Relaxed structures from a DFT study of interstitial H near the interface of pseudomorphic Si on Si0.75Ge0.25(001)

They can include metastable forms and reference structures, such as a clean host or a free molecule. Learned potentials proposed many of the starting structures, and made any amorphous part.

A periodic cell (Ge30HSi210, charge +1), relaxed in r2SCAN:
241
Lattice="12.287 0 0 0 12.287 0 0 0 32.6992" pbc="T T T"
Si 7.987 0.604 0.69
Si 11.67 1.871 0.696
Si 3.065 3.061 0.714
Si 6.741 4.326 0.693
Ge 10.439 5.526 0.717
Si 1.846 6.747 0.712
Si 5.52 7.999 0.71
Ge 9.205 9.22 0.716
Ge 0.633 10.406 0.694
Si 4.308 11.672 0.718
Si 6.163 6.166 2.048
Ge 0.014 0.027 2.079
Si 3.693 1.227 2.073
Ge 7.378 2.466 2.075
Si 11.071 3.668 2.097
Si 2.43 4.896 2.054
Si 9.841 7.378 2.111
Si 1.243 8.56 2.1
Si 4.903 9.83 2.08
Si 8.553 11.081 2.079
Si 1.882 0.616 3.449
Si 5.521 1.815 3.442
Si 0.61 4.315 3.44
Ge 4.29 5.549 3.42
Si 7.986 6.774 3.418
Si 3.069 9.221 3.448
Si 6.735 10.451 3.442
Si 9.248 3.059 3.457
Si 11.689 7.969 3.456
Ge 10.405 11.677 3.477
Si 6.147 0.005 4.811
Ge 1.224 2.459 4.839
Ge 4.917 3.662 4.846
Ge 8.614 4.925 4.822
Si 0.007 6.135 4.825
Si 3.648 7.388 4.811
Si 7.367 8.599 4.76
Si 11.078 9.802 4.798
Si 2.491 11.077 4.796
Si 9.814 1.257 4.862
Si 7.965 0.649 6.181
Si 11.645 1.845 6.229
Si 3.062 3.079 6.242
Si 6.772 4.295 6.221
Si 10.482 5.516 6.208
Si 1.842 6.746 6.184
Ge 5.535 7.96 6.161
Ge 9.225 9.167 6.16
Ge 0.628 10.464 6.182
Si 4.304 11.724 6.161
Si 1.224 8.579 7.531
Ge 4.933 9.877 7.547
Si 0.003 0.03 7.59
Si 3.694 1.239 7.568
Si 7.377 2.466 7.568
Si 11.063 3.687 7.587
Si 2.455 4.923 7.572
Si 6.144 6.115 7.57
Si 9.82 7.317 7.563
Ge 8.623 11.08 7.559
Si 1.853 0.639 8.926
Si 5.533 1.876 8.915
Si 9.215 3.062 8.937
Si 0.622 4.307 8.939
Si 4.307 5.504 8.919
Si 7.988 6.71 8.908
Ge 11.668 7.988 8.938
Ge 3.04 9.23 8.935
Si 6.781 10.452 8.934
Si 10.476 11.684 8.959
Ge 6.187 0.03 10.295
Si 9.827 1.224 10.295
Si 1.267 2.477 10.287
Si 4.925 3.692 10.298
Si 8.572 4.892 10.284
Si 0.029 6.134 10.312
Ge 3.696 7.339 10.334
Ge 7.397 8.583 10.295
Si 11.058 9.852 10.333
Si 2.406 11.09 10.295
Si 8.03 0.636 11.706
Ge 11.7 1.816 11.665
Si 3.083 3.108 11.656
Si 6.756 4.3 11.671
Ge 10.422 5.56 11.655
Si 1.828 6.735 11.711
Si 5.567 7.937 11.694
Si 9.231 9.243 11.696
Si 0.618 10.441 11.677
Ge 4.271 11.694 11.663
Si 3.683 1.284 13.017
Si 7.401 2.482 13.033
Si 1.242 8.608 13.025
Ge 11.061 3.693 13.087
Si 2.472 4.913 13.063
Si 6.156 6.12 13.068
Si 9.79 7.404 13.05
Ge 4.965 9.808 13.056
Si 8.62 11.073 13.058
Si 0.014 12.241 13.065
Si 1.864 0.646 14.354
Ge 5.541 1.861 14.424
Si 9.183 3.107 14.44
Si 0.654 4.292 14.424
Si 4.306 5.527 14.428
Si 7.981 6.761 14.431
Ge 11.666 8.003 14.415
Si 3.089 9.141 14.398
Si 10.453 11.675 14.424
Si 6.808 10.453 14.451
Si 2.771 11.142 15.561
Ge 9.812 1.24 15.805
Ge 1.251 2.444 15.825
Si 4.923 3.718 15.817
Si 8.588 4.932 15.806
Ge 0.008 6.114 15.828
Si 3.692 7.352 15.812
Si 7.357 8.591 15.795
Si 10.962 9.829 15.8
Si 6.187 12.283 15.803
H 1.484 10.849 16.459
Si 7.972 0.611 17.2
Si 11.661 1.848 17.197
Si 3.111 3.089 17.188
Si 6.759 4.313 17.169
Si 10.413 5.51 17.187
Si 1.868 6.749 17.186
Si 5.526 7.981 17.16
Si 9.163 9.196 17.187
Si 4.37 11.687 17.185
Si 0.3 10.35 17.4
Si 3.688 1.235 18.527
Si 7.36 2.465 18.53
Si 11.045 3.685 18.547
Si 2.464 4.913 18.548
Si 6.139 6.146 18.529
Si 9.815 7.36 18.533
Si 4.91 9.812 18.524
Si 8.575 11.049 18.541
Si 12.234 0.042 18.605
Si 1.228 8.547 18.583
Si 1.849 0.611 19.893
Si 5.526 1.842 19.891
Si 9.2 3.067 19.892
Si 0.608 4.3 19.887
Si 4.303 5.531 19.892
Si 7.974 6.757 19.89
Si 11.643 7.964 19.911
Si 3.072 9.226 19.897
Si 6.738 10.437 19.895
Si 10.393 11.667 19.928
Si 1.223 2.458 21.239
Si 4.909 3.685 21.242
Si 8.589 4.912 21.241
Si 3.682 7.372 21.241
Si 7.361 8.596 21.245
Si 6.133 12.286 21.243
Si 9.802 1.236 21.262
Si 12.278 6.128 21.256
Si 11.045 9.821 21.255
Si 2.452 11.06 21.251
Si 7.967 0.61 22.607
Si 11.665 1.84 22.591
Si 3.065 3.073 22.591
Si 6.75 4.296 22.595
Si 10.43 5.521 22.598
Si 1.837 6.759 22.593
Si 5.521 7.985 22.597
Si 9.201 9.209 22.602
Si 0.605 10.442 22.596
Si 4.295 11.675 22.598
Si 12.278 0 23.945
Si 3.677 1.231 23.945
Si 11.051 3.68 23.947
Si 2.45 4.915 23.943
Si 6.136 6.14 23.945
Si 9.821 7.366 23.948
Si 1.222 8.6 23.946
Si 4.909 9.829 23.946
Si 7.36 2.457 23.951
Si 8.592 11.055 23.951
Si 1.835 0.616 25.295
Si 5.519 1.842 25.298
Si 9.208 3.066 25.297
Si 0.608 4.301 25.294
Si 4.293 5.527 25.294
Si 7.979 6.752 25.297
Si 11.665 7.985 25.295
Si 3.065 9.216 25.294
Si 6.749 10.441 25.299
Si 10.437 11.672 25.298
Si 1.223 2.46 26.646
Si 4.907 3.685 26.646
Si 8.593 4.909 26.647
Si 12.28 6.143 26.647
Si 3.68 7.372 26.641
Si 7.368 8.597 26.645
Si 11.054 9.829 26.646
Si 2.452 11.061 26.643
Si 6.135 12.285 26.647
Si 9.824 1.227 26.651
Si 7.977 0.612 27.997
Si 11.669 1.846 27.999
Si 3.067 3.073 27.996
Si 6.749 4.295 27.997
Si 10.436 5.524 27.995
Si 1.839 6.76 27.993
Si 5.524 7.982 27.99
Si 9.21 9.215 27.996
Si 0.612 10.444 27.993
Si 4.293 11.673 27.997
Si 0.002 0.001 29.343
Si 3.682 1.232 29.349
Si 7.363 2.453 29.349
Si 2.455 4.918 29.344
Si 6.132 6.139 29.343
Si 9.821 7.368 29.341
Si 1.229 8.604 29.344
Si 4.914 9.825 29.338
Si 8.596 11.059 29.347
Si 11.054 3.687 29.353
Si 1.842 0.615 30.698
Si 5.522 1.843 30.706
Si 9.206 3.067 30.697
Si 0.618 4.304 30.696
Si 4.293 5.53 30.702
Si 7.973 6.758 30.688
Si 11.668 7.981 30.682
Si 3.079 9.21 30.693
Si 6.75 10.444 30.692
Si 10.445 11.68 30.69
Si 1.23 2.46 32.048
Si 8.573 4.912 32.032
Si 0.018 6.154 32.039
Si 7.342 8.594 32.036
Si 11.054 9.826 32.015
Si 2.494 11.062 32.034
Si 9.831 1.229 32.053
Si 4.901 3.688 32.057
Si 3.682 7.372 32.06
Si 6.141 12.283 32.052

A periodic cell (Ge30HSi210, charge +1), relaxed in r2SCAN:
241
Lattice="12.287 0 0 0 12.287 0 0 0 32.6992" pbc="T T T"
Si 7.985 0.599 0.695
Si 11.668 1.866 0.701
Si 3.063 3.057 0.718
Si 6.739 4.322 0.698
Ge 10.437 5.522 0.722
Si 1.843 6.743 0.716
Si 5.518 7.994 0.714
Ge 9.203 9.215 0.721
Ge 0.631 10.401 0.699
Si 4.306 11.668 0.722
Ge 0.008 0.021 2.084
Si 3.688 1.222 2.077
Ge 7.372 2.46 2.079
Si 11.065 3.662 2.102
Si 2.424 4.891 2.058
Si 6.157 6.16 2.052
Si 9.836 7.372 2.116
Si 1.237 8.555 2.105
Si 4.898 9.824 2.084
Si 8.547 11.074 2.084
Si 5.514 1.809 3.446
Si 0.603 4.31 3.445
Ge 4.282 5.543 3.423
Si 7.979 6.767 3.423
Si 6.728 10.444 3.447
Si 1.875 0.61 3.453
Si 9.242 3.052 3.461
Si 11.683 7.963 3.462
Si 3.063 9.215 3.453
Ge 10.398 11.669 3.481
Ge 1.214 2.452 4.843
Ge 4.907 3.655 4.848
Ge 8.604 4.917 4.827
Si 12.284 6.128 4.831
Si 3.639 7.381 4.816
Si 7.356 8.59 4.766
Si 11.068 9.794 4.803
Si 2.482 11.07 4.8
Si 6.136 12.284 4.814
Si 9.803 1.248 4.865
Si 7.952 0.641 6.185
Si 11.633 1.835 6.23
Si 3.052 3.072 6.246
Si 6.76 4.287 6.223
Si 10.47 5.509 6.214
Si 1.832 6.739 6.189
Ge 5.524 7.95 6.169
Ge 9.212 9.159 6.165
Ge 0.618 10.457 6.187
Si 4.293 11.717 6.165
Si 1.211 8.571 7.535
Si 12.276 0.022 7.594
Si 3.68 1.231 7.572
Si 7.359 2.457 7.569
Si 11.049 3.675 7.587
Si 2.444 4.916 7.576
Si 6.129 6.102 7.578
Si 9.802 7.309 7.57
Ge 4.919 9.869 7.551
Ge 8.606 11.071 7.563
Si 1.839 0.629 8.93
Si 5.516 1.867 8.921
Si 9.195 3.056 8.933
Si 0.609 4.293 8.937
Si 4.294 5.489 8.931
Si 7.969 6.703 8.918
Ge 11.652 7.979 8.94
Ge 3.026 9.22 8.939
Si 6.764 10.444 8.941
Si 10.458 11.677 8.96
Ge 6.165 0.022 10.302
Si 9.8 1.218 10.29
Si 1.255 2.468 10.291
Si 4.903 3.673 10.315
Si 8.555 4.881 10.288
Si 0.009 6.116 10.305
Ge 3.684 7.33 10.338
Ge 7.373 8.577 10.307
Si 11.038 9.843 10.334
Si 2.388 11.079 10.299
Ge 11.671 1.82 11.648
Si 8.009 0.629 11.708
Si 3.065 3.078 11.683
Si 6.739 4.291 11.678
Ge 10.406 5.55 11.656
Si 1.812 6.707 11.695
Si 5.542 7.939 11.716
Si 9.211 9.236 11.7
Si 0.597 10.429 11.677
Ge 4.25 11.68 11.671
Si 7.384 2.472 13.041
Si 1.21 8.57 13.002
Si 12.25 12.243 13.041
Si 3.647 1.24 13.052
Ge 11.048 3.687 13.091
Si 2.462 4.902 13.067
Si 6.143 6.114 13.074
Si 9.773 7.394 13.051
Ge 4.919 9.807 13.085
Si 8.592 11.066 13.062
Si 1.792 0.623 14.366
Ge 5.516 1.857 14.434
Si 9.171 3.099 14.446
Si 0.645 4.291 14.429
Si 4.297 5.525 14.433
Si 7.971 6.753 14.434
Ge 11.643 7.999 14.413
Si 3.033 9.117 14.394
Si 10.428 11.658 14.422
Si 6.786 10.435 14.458
Si 2.134 10.932 15.566
Si 6.221 0.004 15.801
Ge 9.828 1.238 15.806
Ge 1.238 2.443 15.83
Si 4.923 3.72 15.826
Si 8.59 4.93 15.81
Ge 0.008 6.118 15.829
Si 3.678 7.348 15.817
Si 7.372 8.588 15.803
Si 10.995 9.838 15.807
H 3.367 11.341 16.491
Si 7.999 0.615 17.216
Si 11.667 1.85 17.212
Si 3.112 3.088 17.187
Si 6.763 4.315 17.176
Si 10.417 5.512 17.19
Si 1.868 6.75 17.2
Si 5.532 7.981 17.153
Si 9.19 9.2 17.18
Si 0.527 10.421 17.192
Si 4.606 11.764 17.403
Si 0 0.006 18.542
Si 7.378 2.473 18.539
Si 6.145 6.15 18.533
Si 9.831 7.367 18.534
Si 1.236 8.594 18.532
Si 8.608 11.046 18.545
Si 3.705 1.286 18.596
Si 11.052 3.69 18.552
Si 2.467 4.91 18.553
Si 4.958 9.776 18.59
Si 1.847 0.607 19.899
Si 5.564 1.866 19.931
Si 9.216 3.07 19.902
Si 0.616 4.301 19.893
Si 4.31 5.533 19.896
Si 7.99 6.759 19.89
Si 11.677 7.982 19.887
Si 3.066 9.222 19.899
Si 6.793 10.435 19.93
Si 10.45 11.664 19.898
Si 9.832 1.223 21.247
Si 1.23 2.458 21.244
Si 8.602 4.917 21.246
Si 0.006 6.144 21.244
Si 3.688 7.373 21.246
Si 11.066 9.822 21.246
Si 6.155 -0.001 21.261
Si 4.925 3.705 21.267
Si 7.389 8.585 21.268
Si 2.465 11.06 21.256
Si 7.998 0.61 22.608
Si 11.675 1.839 22.596
Si 3.073 3.072 22.598
Si 6.77 4.306 22.611
Si 10.448 5.529 22.594
Si 1.845 6.759 22.597
Si 5.53 7.986 22.601
Si 9.23 9.21 22.609
Si 0.617 10.441 22.599
Si 4.307 11.674 22.605
Si 11.061 3.685 23.946
Si 2.458 4.915 23.948
Si 0.002 12.286 23.949
Si 3.688 1.231 23.95
Si 7.378 2.455 23.953
Si 6.146 6.146 23.957
Si 9.838 7.365 23.955
Si 1.232 8.6 23.951
Si 4.919 9.829 23.951
Si 8.609 11.053 23.956
Si 1.845 0.615 25.299
Si 5.532 1.841 25.299
Si 9.22 3.069 25.301
Si 0.615 4.3 25.298
Si 4.301 5.526 25.299
Si 7.992 6.757 25.303
Si 11.678 7.984 25.304
Si 3.075 9.215 25.299
Si 6.762 10.44 25.302
Si 10.45 11.671 25.305
Si 1.23 2.458 26.65
Si 4.916 3.682 26.648
Si 3.687 7.37 26.646
Si 2.459 11.059 26.648
Si 6.143 12.284 26.65
Si 9.832 1.228 26.655
Si 8.601 4.909 26.651
Si 0.001 6.14 26.654
Si 7.377 8.598 26.652
Si 11.062 9.827 26.653
Si 7.984 0.612 28
Si 11.676 1.844 28.004
Si 3.074 3.07 27.999
Si 6.755 4.294 28
Si 10.442 5.523 28
Si 1.846 6.757 27.999
Si 5.53 7.98 27.994
Si 9.217 9.215 28.002
Si 0.619 10.443 27.999
Si 4.3 11.671 28.001
Si 2.459 4.914 29.348
Si 6.135 6.137 29.347
Si 9.824 7.365 29.346
Si 1.232 8.6 29.349
Si 4.917 9.822 29.342
Si 0.005 12.285 29.349
Si 3.685 1.228 29.353
Si 7.366 2.451 29.353
Si 11.057 3.684 29.358
Si 8.6 11.058 29.352
Si 1.844 0.612 30.703
Si 5.524 1.84 30.71
Si 9.208 3.064 30.702
Si 0.62 4.301 30.701
Si 4.295 5.527 30.707
Si 7.975 6.755 30.693
Si 11.67 7.978 30.687
Si 3.081 9.207 30.698
Si 6.752 10.441 30.697
Si 10.447 11.677 30.695
Si 8.572 4.907 32.037
Si 0.016 6.15 32.044
Si 7.34 8.59 32.04
Si 11.053 9.822 32.02
Si 2.493 11.058 32.039
Si 9.83 1.225 32.058
Si 1.228 2.456 32.053
Si 4.9 3.683 32.062
Si 3.681 7.368 32.064
Si 6.14 12.279 32.056

A periodic cell (Ge30HSi210, charge +1), relaxed in r2SCAN:
241
Lattice="12.287 0 0 0 12.287 0 0 0 32.6992" pbc="T T T"
Si 7.987 0.604 0.693
Si 11.67 1.87 0.698
Si 3.065 3.061 0.716
Si 6.741 4.326 0.695
Ge 10.438 5.526 0.719
Si 1.845 6.747 0.714
Si 5.519 7.999 0.712
Ge 9.204 9.219 0.719
Ge 0.633 10.405 0.696
Si 4.308 11.672 0.72
Si 6.161 6.165 2.05
Ge 0.012 0.026 2.082
Si 3.692 1.227 2.075
Ge 7.376 2.466 2.077
Si 11.069 3.668 2.099
Si 2.428 4.896 2.055
Si 9.839 7.377 2.113
Si 1.24 8.56 2.102
Si 4.902 9.829 2.082
Si 8.551 11.08 2.082
Si 5.518 1.816 3.444
Si 0.606 4.317 3.442
Ge 4.286 5.55 3.421
Si 7.983 6.775 3.421
Si 3.067 9.223 3.449
Si 6.732 10.451 3.445
Si 1.879 0.618 3.451
Si 9.245 3.06 3.459
Si 11.686 7.971 3.459
Ge 10.401 11.677 3.48
Si 6.143 0.006 4.812
Ge 1.218 2.46 4.84
Ge 4.912 3.663 4.847
Ge 8.609 4.926 4.824
Si 0.002 6.137 4.828
Si 3.644 7.39 4.813
Si 7.362 8.599 4.763
Si 11.073 9.803 4.801
Si 2.487 11.078 4.797
Si 9.809 1.258 4.865
Si 7.958 0.651 6.184
Si 11.639 1.847 6.231
Si 3.055 3.083 6.242
Si 6.766 4.296 6.222
Si 10.475 5.521 6.212
Si 1.837 6.75 6.185
Ge 5.529 7.962 6.164
Ge 9.218 9.169 6.164
Ge 0.623 10.467 6.184
Si 4.298 11.727 6.163
Si 1.218 8.583 7.533
Ge 4.926 9.88 7.549
Si 12.283 0.033 7.592
Si 3.685 1.242 7.567
Si 7.367 2.467 7.57
Si 11.056 3.69 7.587
Si 2.45 4.928 7.572
Si 6.136 6.115 7.573
Si 9.81 7.321 7.569
Ge 8.614 11.082 7.563
Si 1.847 0.642 8.928
Si 5.52 1.879 8.916
Si 9.206 3.067 8.934
Si 0.616 4.313 8.937
Si 4.3 5.505 8.923
Si 7.975 6.716 8.914
Ge 11.66 7.994 8.94
Ge 3.032 9.235 8.937
Si 6.77 10.455 8.939
Si 10.467 11.689 8.961
Ge 6.164 0.033 10.297
Si 9.816 1.231 10.292
Si 1.262 2.485 10.284
Si 4.911 3.691 10.305
Si 8.562 4.896 10.285
Si 0.022 6.138 10.312
Ge 3.691 7.344 10.333
Ge 7.378 8.587 10.305
Si 11.049 9.857 10.336
Si 2.398 11.094 10.3
Si 8.011 0.647 11.694
Ge 11.691 1.828 11.654
Si 3.072 3.101 11.667
Si 6.745 4.304 11.672
Ge 10.415 5.566 11.653
Si 1.825 6.741 11.706
Si 5.545 7.951 11.712
Si 9.219 9.249 11.696
Si 0.608 10.447 11.681
Ge 4.257 11.691 11.679
Si 3.655 1.274 13.037
Si 7.384 2.483 13.034
Si 1.247 8.611 13.023
Si 8.583 11.083 13.041
Ge 11.053 3.7 13.085
Si 2.468 4.92 13.057
Si 6.149 6.126 13.068
Si 9.783 7.409 13.05
Ge 4.922 9.807 13.091
Si 0.003 12.261 13.056
Si 1.842 0.623 14.381
Ge 5.525 1.853 14.426
Si 9.171 3.113 14.434
Si 0.649 4.31 14.417
Si 4.302 5.531 14.427
Si 7.977 6.768 14.429
Ge 11.667 8.022 14.401
Si 3.04 9.185 14.445
Si 10.418 11.701 14.38
Si 6.787 10.458 14.453
Si 2.498 11.091 15.734
Ge 9.793 1.246 15.799
Ge 1.239 2.457 15.808
Si 4.918 3.717 15.815
Si 8.584 4.938 15.8
Ge 0.003 6.132 15.824
Si 3.702 7.367 15.803
Si 7.38 8.605 15.795
Si 10.977 9.877 15.752
Si 6.139 12.269 15.814
Si 0.505 10.769 16.93
Si 7.947 0.607 17.19
Si 11.646 1.889 17.184
Si 3.114 3.055 17.181
Si 6.759 4.311 17.166
Si 10.411 5.521 17.18
Si 1.909 6.671 17.174
Si 5.543 7.981 17.155
Si 9.203 9.225 17.174
Si 4.297 11.662 17.166
H 0.91 9.488 17.792
Si 3.704 1.214 18.527
Si 7.364 2.464 18.526
Si 11.039 3.705 18.548
Si 6.148 6.145 18.525
Si 9.822 7.371 18.516
Si 4.922 9.815 18.51
Si 8.582 11.057 18.531
Si 12.258 0.075 18.56
Si 2.486 4.858 18.56
Si 1.339 8.293 18.76
Si 1.86 0.614 19.882
Si 5.535 1.837 19.889
Si 9.204 3.063 19.89
Si 0.613 4.285 19.891
Si 4.321 5.517 19.895
Si 7.986 6.758 19.884
Si 11.629 7.94 19.938
Si 3.137 9.211 19.942
Si 6.75 10.435 19.887
Si 10.426 11.661 19.884
Si 9.825 1.22 21.242
Si 1.228 2.445 21.245
Si 4.922 3.674 21.247
Si 8.597 4.909 21.238
Si 7.372 8.595 21.24
Si 11.062 9.83 21.247
Si 2.453 11.06 21.25
Si 6.145 12.281 21.238
Si 0.001 6.103 21.275
Si 3.71 7.34 21.273
Si 7.986 0.602 22.594
Si 11.67 1.831 22.592
Si 3.073 3.067 22.592
Si 6.762 4.291 22.597
Si 10.432 5.507 22.608
Si 1.847 6.748 22.607
Si 5.547 7.976 22.612
Si 9.214 9.208 22.593
Si 0.615 10.437 22.6
Si 4.304 11.671 22.593
Si 3.685 1.225 23.945
Si 7.375 2.447 23.945
Si 9.83 7.364 23.945
Si 4.916 9.825 23.946
Si 8.602 11.051 23.947
Si 12.285 12.281 23.949
Si 11.057 3.668 23.953
Si 2.459 4.903 23.952
Si 6.151 6.129 23.955
Si 1.229 8.595 23.951
Si 1.843 0.611 25.296
Si 5.53 1.836 25.294
Si 9.214 3.058 25.302
Si 0.613 4.293 25.299
Si 4.302 5.521 25.299
Si 7.992 6.749 25.302
Si 11.671 7.98 25.298
Si 3.074 9.212 25.296
Si 6.758 10.438 25.297
Si 10.443 11.666 25.3
Si 4.916 3.677 26.646
Si 12.286 6.137 26.649
Si 3.686 7.367 26.643
Si 7.374 8.594 26.646
Si 11.059 9.823 26.649
Si 2.458 11.056 26.646
Si 6.142 12.281 26.646
Si 9.83 1.22 26.655
Si 1.229 2.453 26.65
Si 8.602 4.903 26.65
Si 7.982 0.608 27.999
Si 11.674 1.841 28.002
Si 3.074 3.068 27.997
Si 6.755 4.292 27.999
Si 10.442 5.52 27.999
Si 1.844 6.756 27.995
Si 5.529 7.979 27.991
Si 9.214 9.212 27.998
Si 0.616 10.441 27.995
Si 4.299 11.67 27.998
Si 2.459 4.914 29.345
Si 6.136 6.136 29.344
Si 9.824 7.364 29.343
Si 1.232 8.6 29.346
Si 4.917 9.822 29.339
Si 0.005 12.284 29.347
Si 3.686 1.228 29.351
Si 7.367 2.45 29.351
Si 11.059 3.682 29.356
Si 8.599 11.056 29.35
Si 1.845 0.612 30.701
Si 5.524 1.841 30.708
Si 9.209 3.065 30.7
Si 0.622 4.302 30.698
Si 4.295 5.529 30.704
Si 7.975 6.756 30.69
Si 11.67 7.979 30.684
Si 3.081 9.208 30.695
Si 6.752 10.442 30.695
Si 10.447 11.677 30.693
Si 8.573 4.91 32.034
Si 0.018 6.152 32.041
Si 7.342 8.592 32.038
Si 11.054 9.824 32.017
Si 2.495 11.06 32.036
Si 9.832 1.227 32.055
Si 1.231 2.458 32.05
Si 4.901 3.686 32.059
Si 3.683 7.37 32.062
Si 6.142 12.282 32.054
